Relaxed structures from a DFT study of Si on C's site at the coherent twin boundary on (111) in SiC (F-43m)

They can include metastable forms and reference structures, such as a clean host or a free molecule. Learned potentials proposed many of the starting structures, and made any amorphous part.

A guest at one site (C167Si169), relaxed in r2SCAN:
336
Lattice="9.2414 -5.3355 0 0 10.671 0 0 0 35.2273" pbc="T T T"
C 4.621 -2.667 1.865
C 7.702 -2.667 1.866
C 0.001 0 1.866
C 3.082 0 1.866
C 6.161 0.001 1.865
C 1.541 2.668 1.866
C 4.623 2.669 1.866
C 7.704 2.668 1.865
C 0.001 5.335 1.865
C 3.082 5.335 1.865
C 6.163 5.337 1.865
C 1.541 8.003 1.866
Si 6.161 -3.555 2.491
Si 1.542 -0.889 2.491
Si 4.622 -0.889 2.492
Si 7.701 -0.888 2.491
Si 0.001 1.779 2.491
Si 3.082 1.779 2.491
Si 6.164 1.78 2.491
Si 1.542 4.447 2.492
Si 4.624 4.448 2.491
Si 7.702 4.447 2.492
Si 0.002 7.113 2.491
Si 3.082 7.113 2.491
C 6.159 -3.554 4.376
C 1.542 -0.89 4.377
C 4.622 -0.889 4.378
C 7.699 -0.887 4.376
C 0 1.78 4.377
C 3.083 1.78 4.377
C 6.166 1.781 4.376
C 1.542 4.446 4.378
C 4.626 4.449 4.376
C 7.703 4.447 4.378
C 0.002 7.11 4.376
C 3.082 7.11 4.376
Si 7.698 -4.443 4.998
Si 6.161 -1.777 5.006
Si 9.238 -1.775 4.998
Si 1.542 0.89 5.001
Si 4.627 0.893 4.998
Si 7.703 0.89 5.006
Si 3.087 3.56 4.998
Si 6.164 3.558 5.006
Si 1.542 6.224 5.006
Si 4.622 6.225 5.006
Si 0.002 8.887 4.998
Si 3.082 8.887 4.998
C 7.692 -4.441 6.879
C 6.161 -1.777 6.895
C 9.233 -1.771 6.879
C 1.542 0.89 6.89
C 4.633 0.895 6.879
C 7.703 0.89 6.894
C 3.091 3.565 6.879
C 6.163 3.558 6.895
C 1.542 6.224 6.895
C 4.622 6.225 6.894
C 0 8.881 6.879
C 3.083 8.881 6.879
Si 4.624 -2.67 7.528
Si 7.702 -2.667 7.524
Si 3.106 -0.014 7.488
Si 6.165 0 7.528
Si 1.542 2.696 7.488
Si 4.623 2.669 7.524
Si 7.701 2.666 7.528
Si 0 5.339 7.528
Si 3.083 5.339 7.528
Si 6.159 5.336 7.528
Si 9.218 5.322 7.488
Si 1.542 8.003 7.524
C 4.624 -2.671 9.423
C 7.701 -2.667 9.423
C 3.121 -0.022 9.361
C 6.166 0 9.423
C 1.541 2.713 9.361
C 4.622 2.668 9.423
C 7.7 2.665 9.423
C -0.001 5.339 9.423
C 3.083 5.339 9.423
C 6.158 5.335 9.423
C 9.203 5.313 9.361
C 1.541 8.003 9.423
Si 1.541 0.889 9.786
Si 6.16 -1.777 10.055
Si 9.237 -1.774 10.05
Si 4.628 0.892 10.05
Si 7.702 0.889 10.055
Si 3.087 3.562 10.05
Si 6.164 3.558 10.055
Si 1.541 6.223 10.055
Si 4.621 6.225 10.055
Si 7.695 6.227 10.05
Si -0.001 8.886 10.05
Si 3.083 8.886 10.05
C 6.155 -1.775 11.947
C 9.204 -1.716 11.947
Si 1.541 0.889 11.94
C 4.695 0.891 11.947
C 7.702 0.889 11.945
C 9.207 3.492 11.947
C 3.12 3.62 11.947
C 6.168 3.561 11.947
C 1.541 6.218 11.947
C 4.622 6.225 11.945
C 7.628 6.227 11.947
C 3.116 8.828 11.947
Si 4.621 -0.889 12.581
Si 7.675 -0.86 12.579
Si 9.23 1.741 12.58
Si 6.2 1.787 12.579
Si 1.541 4.446 12.581
Si 7.702 4.446 12.581
Si 4.648 4.475 12.579
Si 3.093 7.076 12.579
Si 6.123 7.123 12.579
Si 9.033 -3.437 12.669
Si 3.29 1.899 12.669
Si 1.541 9.541 12.669
C 6.153 -3.55 14.475
C 9.202 -3.534 14.538
C 4.618 -0.887 14.471
C 7.691 -0.886 14.475
C 3.121 1.801 14.538
C 6.17 1.785 14.475
C 1.541 4.442 14.471
C 4.632 4.45 14.475
C 7.705 4.448 14.471
C 0.002 7.103 14.476
C 3.079 7.103 14.475
C 1.541 9.735 14.538
Si 7.675 -2.653 15.142
Si 3.085 -0.002 15.111
Si 6.157 0.006 15.104
Si 9.238 -0.007 15.104
Si 1.541 2.672 15.111
Si 4.648 2.683 15.142
Si 7.71 2.668 15.104
Si 3.085 5.328 15.104
Si 6.166 5.342 15.104
Si 9.238 5.333 15.111
Si 1.541 7.972 15.142
Si 4.613 8.003 15.104
C 7.686 -2.659 17.017
C 3.081 -0.001 16.998
C 6.158 0.003 16.993
C 1.54 2.668 16.998
C 4.636 2.676 17.017
C 7.706 2.669 16.993
C -0.001 5.33 16.993
C 3.081 5.33 16.993
C 6.165 5.338 16.993
C 1.54 7.985 17.017
C 4.616 8.004 16.993
C -0.001 10.67 16.998
Si 7.7 -4.444 17.627
Si 6.151 -1.773 17.631
Si 9.239 -1.78 17.627
Si 1.54 0.889 17.623
Si 4.622 0.892 17.627
Si 7.701 0.889 17.619
Si 3.083 3.556 17.627
Si 6.171 3.562 17.631
Si 1.54 6.213 17.631
Si 4.621 6.224 17.619
Si 0.002 8.89 17.627
Si 3.079 8.89 17.627
C 7.7 -4.446 19.512
C 6.155 -1.776 19.514
C 9.24 -1.779 19.512
C 1.54 0.889 19.509
C 4.62 0.889 19.512
C 7.701 0.889 19.506
C 3.08 3.557 19.512
C 6.166 3.56 19.514
C 1.54 6.218 19.514
C 4.62 6.224 19.506
C 0 8.892 19.512
C 3.08 8.892 19.512
Si 6.159 -3.556 20.136
Si 1.539 -0.889 20.136
Si 4.617 -0.888 20.14
Si 7.699 -0.889 20.136
Si -0.001 1.778 20.136
Si 3.08 1.778 20.136
Si 6.161 1.779 20.136
Si 1.539 4.443 20.14
Si 4.621 4.446 20.136
Si 7.703 4.447 20.14
Si -0.001 7.112 20.136
Si 3.079 7.112 20.136
C 9.24 -3.558 22.022
C 1.539 -0.89 22.022
C 4.618 -0.889 22.024
C 7.7 -0.889 22.021
C 3.079 1.778 22.022
C 6.16 1.778 22.021
C 9.24 1.777 22.021
C 1.539 4.444 22.024
C 4.62 4.446 22.021
C 7.701 4.446 22.024
C 3.079 7.113 22.021
C 6.159 7.114 22.021
Si 7.7 -2.668 22.646
Si -0.001 0 22.648
Si 3.079 0 22.648
Si 6.159 0 22.647
Si 9.24 -0.001 22.647
Si 1.539 2.667 22.648
Si 4.62 2.667 22.646
Si 7.7 2.667 22.647
Si 3.079 5.335 22.647
Si 6.16 5.335 22.647
Si 1.539 8.003 22.646
Si 4.619 8.003 22.647
C 7.7 -2.668 24.531
C -0.001 0 24.532
C 3.079 0 24.532
C 6.16 0 24.532
C 9.24 0 24.532
C 1.539 2.667 24.532
C 4.62 2.668 24.531
C 7.7 2.667 24.532
C 3.079 5.335 24.532
C 6.16 5.335 24.532
C 1.539 8.003 24.531
C 4.619 8.003 24.532
Si 7.7 -4.446 25.162
Si 3.079 -1.779 25.162
Si 6.16 -1.779 25.162
Si 9.24 -1.779 25.162
Si 1.539 0.889 25.163
Si 4.619 0.889 25.162
Si 7.7 0.889 25.162
Si 3.079 3.557 25.162
Si 6.16 3.557 25.162
Si 9.24 3.557 25.162
Si 1.539 6.224 25.162
Si 4.619 6.225 25.162
C 7.701 -4.446 27.052
C 3.08 -1.779 27.052
C 6.16 -1.779 27.052
C 1.54 0.889 27.053
C 4.62 0.889 27.052
C 7.701 0.889 27.052
C -0.001 3.557 27.052
C 3.08 3.557 27.052
C 6.16 3.557 27.052
C 1.54 6.225 27.052
C 4.62 6.225 27.052
C -0.001 8.892 27.052
Si 4.62 -2.668 27.676
Si 7.701 -2.668 27.676
Si -0.001 0 27.676
Si 3.08 0 27.676
Si 6.16 0 27.676
Si 1.54 2.668 27.676
Si 4.62 2.668 27.676
Si 7.701 2.668 27.676
Si 0 5.335 27.676
Si 3.08 5.335 27.676
Si 6.16 5.335 27.676
Si 1.54 8.003 27.676
C 4.621 -2.668 29.56
C 7.701 -2.668 29.56
C 0 0 29.56
C 3.08 0 29.56
C 6.161 0 29.56
C 1.54 2.668 29.56
C 4.621 2.668 29.56
C 7.701 2.668 29.56
C 0 5.335 29.56
C 3.08 5.335 29.56
C 6.161 5.335 29.56
C 1.54 8.003 29.56
Si 6.161 -3.557 30.187
Si 1.54 -0.889 30.187
Si 4.621 -0.889 30.187
Si 7.701 -0.889 30.187
Si 0 1.778 30.187
Si 3.08 1.778 30.187
Si 6.161 1.778 30.187
Si 1.54 4.446 30.187
Si 4.621 4.446 30.187
Si 7.701 4.446 30.187
Si 0 7.114 30.187
Si 3.08 7.114 30.187
C 6.161 -3.557 32.071
C 1.541 -0.889 32.071
C 4.621 -0.889 32.071
C 7.702 -0.889 32.071
C 0 1.779 32.071
C 3.081 1.779 32.071
C 6.161 1.779 32.071
C 1.541 4.446 32.071
C 4.621 4.446 32.071
C 7.702 4.446 32.071
C 0 7.114 32.071
C 3.081 7.114 32.071
Si 7.702 -4.446 32.697
Si 3.081 -1.778 32.697
Si 6.161 -1.778 32.697
Si 1.541 0.889 32.697
Si 4.621 0.889 32.697
Si 7.702 0.889 32.697
Si 0 3.557 32.697
Si 3.081 3.557 32.697
Si 6.161 3.557 32.697
Si 1.541 6.225 32.697
Si 4.621 6.225 32.697
Si 0.001 8.893 32.697
C 7.702 -4.446 34.582
C 3.081 -1.778 34.582
C 6.162 -1.778 34.582
C 1.541 0.89 34.582
C 4.621 0.89 34.582
C 7.702 0.89 34.582
C 0.001 3.557 34.582
C 3.081 3.557 34.582
C 6.162 3.557 34.582
C 1.541 6.225 34.582
C 4.622 6.225 34.582
C 0.001 8.893 34.582
Si 4.621 -2.667 35.208
Si 7.702 -2.667 35.208
Si 0.001 0 35.208
Si 3.081 0 35.208
Si 6.162 0.001 35.208
Si 1.541 2.668 35.208
Si 4.622 2.668 35.208
Si 7.703 2.668 35.208
Si 0.001 5.335 35.208
Si 3.081 5.335 35.208
Si 6.162 5.336 35.208
Si 1.541 8.003 35.208

A guest at one site (C167Si169), relaxed in r2SCAN:
336
Lattice="9.2414 -5.3355 0 0 10.671 0 0 0 35.2273" pbc="T T T"
C 3.08 -0.046 1.804
C 1.5 2.691 1.804
C 4.661 2.691 1.804
C 7.697 -2.665 1.867
C 0.001 0 1.871
C 6.16 0 1.871
C 9.237 0.002 1.867
C 7.705 2.671 1.867
C 3.08 5.335 1.871
C 6.165 5.337 1.867
C 1.541 7.999 1.867
C 4.62 7.999 1.867
Si 3.081 1.779 2.237
Si 6.161 -3.557 2.499
Si 9.234 -3.558 2.496
Si 4.625 -0.895 2.496
Si 7.702 -0.89 2.503
Si 6.168 1.777 2.496
Si 7.701 4.446 2.503
Si 1.538 4.453 2.496
Si 4.623 4.453 2.496
Si 0 7.114 2.499
Si 3.081 7.115 2.503
Si 1.536 9.776 2.496
C 6.161 -3.557 4.391
C 9.167 -3.558 4.394
C 4.659 -0.953 4.394
C 7.707 -0.893 4.395
Si 3.081 1.779 4.389
C 6.235 1.777 4.394
C 7.695 4.443 4.395
C 1.504 4.511 4.394
C 4.657 4.511 4.394
C 0 7.114 4.391
C 3.081 7.121 4.395
C 1.502 9.718 4.394
Si 3.081 -1.779 5.029
Si 6.187 -1.808 5.026
Si 7.74 0.881 5.026
Si 9.215 3.528 5.026
Si 0 3.557 5.029
Si 6.162 3.557 5.029
Si 7.662 6.216 5.026
Si 1.528 6.262 5.026
Si 4.633 6.263 5.026
Si 1.331 0.768 5.113
Si 4.83 0.768 5.113
Si 3.081 3.799 5.113
C 3.08 -1.775 6.918
C 6.171 -1.783 6.921
C 7.71 0.883 6.921
C 0.003 3.556 6.918
C 6.158 3.556 6.918
C 9.231 3.553 6.921
C 1.542 6.236 6.921
C 4.619 6.236 6.921
C 7.693 6.218 6.921
C 1.501 0.867 6.981
C 4.66 0.867 6.982
C 3.08 3.603 6.981
Si 4.626 -2.661 7.556
Si 7.705 -2.675 7.556
Si 3.08 -0.004 7.56
Si 6.188 -0.015 7.591
Si 1.536 2.67 7.56
Si 4.625 2.67 7.56
Si 7.698 2.66 7.556
Si 0.008 5.336 7.556
Si 6.153 5.336 7.556
Si 9.214 5.32 7.591
Si 3.081 5.367 7.591
Si 1.535 8.01 7.556
C 4.623 -2.663 9.45
C 7.704 -2.672 9.45
C 7.698 2.663 9.45
C 0.005 5.335 9.45
C 6.155 5.335 9.45
C 1.538 8.008 9.45
C 3.08 0 9.452
C 6.176 -0.008 9.472
C 1.54 2.668 9.452
C 4.621 2.668 9.452
C 9.226 5.327 9.472
C 3.08 5.353 9.472
Si 3.08 -1.776 10.076
Si 6.166 -1.783 10.084
Si 1.537 0.887 10.076
Si 4.624 0.887 10.076
Si 7.708 0.887 10.084
Si 0.002 3.556 10.076
Si 3.08 3.561 10.076
Si 6.159 3.556 10.076
Si 9.236 3.552 10.084
Si 1.539 6.232 10.084
Si 4.622 6.232 10.084
Si 7.694 6.223 10.084
C 7.698 -4.445 11.967
C 3.08 -1.778 11.962
C 6.162 -1.781 11.967
C 1.539 0.889 11.962
C 4.621 0.889 11.962
C 7.704 0.89 11.967
C 0 3.557 11.962
C 3.08 3.558 11.962
C 6.161 3.557 11.962
C 9.24 3.554 11.967
C 1.538 6.228 11.967
C 4.623 6.228 11.967
Si 6.161 -3.557 12.596
Si 1.54 -0.889 12.589
Si 4.621 -0.889 12.589
Si 7.702 -0.889 12.591
Si -0.001 1.779 12.589
Si 3.08 1.779 12.587
Si 6.161 1.779 12.589
Si 1.54 4.447 12.589
Si 4.621 4.447 12.589
Si 7.7 4.446 12.591
Si 0 7.114 12.596
Si 3.08 7.115 12.591
C 6.161 -3.556 14.479
C 1.54 -0.889 14.474
C 4.62 -0.889 14.474
C 7.701 -0.889 14.476
C 0 1.779 14.474
C 3.08 1.779 14.473
C 6.161 1.779 14.474
C 1.54 4.447 14.474
C 4.62 4.447 14.474
C 7.7 4.447 14.476
C 0 7.115 14.479
C 3.08 7.115 14.476
Si 4.62 -2.667 15.102
Si 7.701 -2.667 15.102
Si 0 0.001 15.101
Si 3.08 0.001 15.1
Si 6.161 0.001 15.101
Si 1.54 2.668 15.1
Si 4.62 2.668 15.1
Si 7.7 2.668 15.102
Si 0 5.336 15.102
Si 3.08 5.336 15.101
Si 6.16 5.336 15.102
Si 1.54 8.004 15.102
C 4.62 -2.667 16.987
C 7.701 -2.667 16.987
C 0 0.001 16.986
C 3.08 0.001 16.985
C 6.161 0.001 16.986
C 1.54 2.668 16.985
C 4.62 2.668 16.985
C 7.7 2.669 16.987
C 0 5.336 16.987
C 3.08 5.336 16.986
C 6.16 5.336 16.987
C 1.54 8.004 16.987
Si 7.701 -4.446 17.612
Si 3.08 -1.777 17.612
Si 6.161 -1.778 17.612
Si 1.54 0.89 17.611
Si 4.62 0.89 17.611
Si 7.701 0.89 17.612
Si 0 3.558 17.612
Si 3.08 3.558 17.611
Si 6.16 3.558 17.612
Si 1.54 6.226 17.612
Si 4.62 6.226 17.612
Si -0.001 8.893 17.612
C 7.701 -4.445 19.497
C 3.08 -1.777 19.497
C 6.161 -1.778 19.497
C 1.54 0.89 19.496
C 4.62 0.89 19.496
C 7.701 0.89 19.497
C 0 3.558 19.497
C 3.08 3.558 19.496
C 6.16 3.558 19.497
C 1.54 6.226 19.497
C 4.62 6.226 19.497
C -0.001 8.893 19.497
Si 6.16 -3.556 20.123
Si 1.54 -0.888 20.123
Si 4.62 -0.888 20.123
Si 7.701 -0.888 20.123
Si 0 1.779 20.123
Si 3.08 1.779 20.122
Si 6.16 1.779 20.123
Si 1.54 4.447 20.123
Si 4.62 4.447 20.123
Si 7.701 4.447 20.123
Si 0 7.115 20.123
Si 3.08 7.115 20.123
C 6.16 -3.556 22.008
C 1.54 -0.888 22.008
C 4.62 -0.888 22.008
C 7.701 -0.888 22.008
C 0 1.779 22.008
C 3.08 1.779 22.007
C 6.16 1.779 22.008
C 1.54 4.447 22.008
C 4.62 4.447 22.008
C 7.701 4.447 22.008
C 0 7.115 22.008
C 3.08 7.115 22.008
Si 4.62 -2.667 22.633
Si 7.701 -2.667 22.633
Si -0.001 0.001 22.633
Si 3.08 0.001 22.633
Si 6.16 0.001 22.633
Si 1.54 2.669 22.633
Si 4.62 2.669 22.633
Si 7.701 2.669 22.633
Si 0 5.336 22.633
Si 3.08 5.336 22.633
Si 6.16 5.336 22.633
Si 1.54 8.004 22.633
C 4.62 -2.667 24.517
C 7.701 -2.667 24.517
C 0 0.001 24.517
C 3.08 0.001 24.517
C 6.16 0.001 24.517
C 1.54 2.669 24.517
C 4.62 2.669 24.517
C 7.701 2.669 24.517
C -0.001 5.336 24.517
C 3.08 5.336 24.517
C 6.161 5.336 24.517
C 1.54 8.004 24.517
Si 7.701 -4.445 25.148
Si 3.08 -1.778 25.148
Si 6.16 -1.778 25.148
Si 1.54 0.89 25.148
Si 4.62 0.89 25.148
Si 7.701 0.89 25.148
Si -0.001 3.558 25.148
Si 3.08 3.558 25.148
Si 6.161 3.558 25.148
Si 1.54 6.226 25.148
Si 4.62 6.226 25.148
Si 0 8.893 25.148
C 7.701 -4.445 27.038
C 3.08 -1.778 27.038
C 6.16 -1.778 27.038
C 1.54 0.89 27.037
C 4.62 0.89 27.037
C 7.701 0.89 27.038
C -0.001 3.558 27.038
C 3.08 3.557 27.037
C 6.161 3.558 27.038
C 1.54 6.225 27.038
C 4.62 6.225 27.038
C 0 8.893 27.038
Si 4.62 -2.668 27.662
Si 7.7 -2.667 27.662
Si 0 0.001 27.661
Si 3.08 0.001 27.662
Si 6.16 0.001 27.661
Si 1.54 2.668 27.662
Si 4.62 2.668 27.662
Si 7.701 2.669 27.662
Si -0.001 5.337 27.662
Si 3.08 5.335 27.661
Si 6.161 5.337 27.662
Si 1.54 8.003 27.662
C 4.62 -2.668 29.547
C 7.7 -2.667 29.547
C 0.001 0.001 29.544
C 3.08 0 29.546
C 6.159 0.001 29.544
C 9.24 0.001 29.547
C 1.54 2.668 29.546
C 4.621 2.668 29.546
C 7.702 2.669 29.547
C 3.08 5.334 29.544
C 6.162 5.337 29.547
C 1.54 8.003 29.547
Si 6.161 -3.557 30.176
Si 1.54 -0.889 30.172
Si 4.62 -0.889 30.172
Si 7.698 -0.887 30.172
Si -0.001 1.779 30.172
Si 3.08 1.779 30.172
Si 6.161 1.779 30.172
Si 1.539 4.447 30.172
Si 4.621 4.447 30.172
Si 7.704 4.449 30.172
Si 0 7.115 30.176
Si 3.08 7.111 30.172
C 6.161 -3.557 32.063
C 9.24 -3.555 32.057
C 4.62 -0.891 32.057
C 7.695 -0.885 32.055
C 3.08 1.779 32.057
C 6.162 1.78 32.057
C 1.538 4.447 32.057
C 4.623 4.447 32.057
C 7.707 4.45 32.055
C 0 7.114 32.063
C 3.08 7.107 32.055
C 1.541 9.78 32.057
Si 7.703 -4.445 32.688
Si 6.159 -1.777 32.688
Si 9.233 -1.773 32.676
Si 1.539 0.889 32.68
Si 4.622 0.889 32.68
Si 7.699 0.891 32.688
Si 3.08 3.559 32.68
Si 6.169 3.562 32.676
Si 1.54 6.223 32.688
Si 4.621 6.223 32.688
Si 0.002 8.894 32.688
Si 3.08 8.883 32.676
C 7.704 -4.443 34.577
C 6.157 -1.778 34.577
C 9.224 -1.768 34.553
C 1.539 0.889 34.565
C 4.622 0.889 34.565
C 7.698 0.892 34.577
C 3.08 3.559 34.565
C 6.178 3.567 34.553
C 1.539 6.221 34.577
C 4.622 6.221 34.577
C 0.004 8.894 34.577
C 3.08 8.873 34.553
Si 7.698 -2.664 35.203
Si 0.002 0.001 35.205
Si 3.08 -0.027 35.164
Si 6.159 0.001 35.206
Si 9.237 0.002 35.203
Si 1.516 2.682 35.164
Si 4.644 2.682 35.164
Si 7.705 2.671 35.203
Si 3.08 5.334 35.206
Si 6.166 5.337 35.203
Si 1.541 7.999 35.203
Si 4.62 7.999 35.203
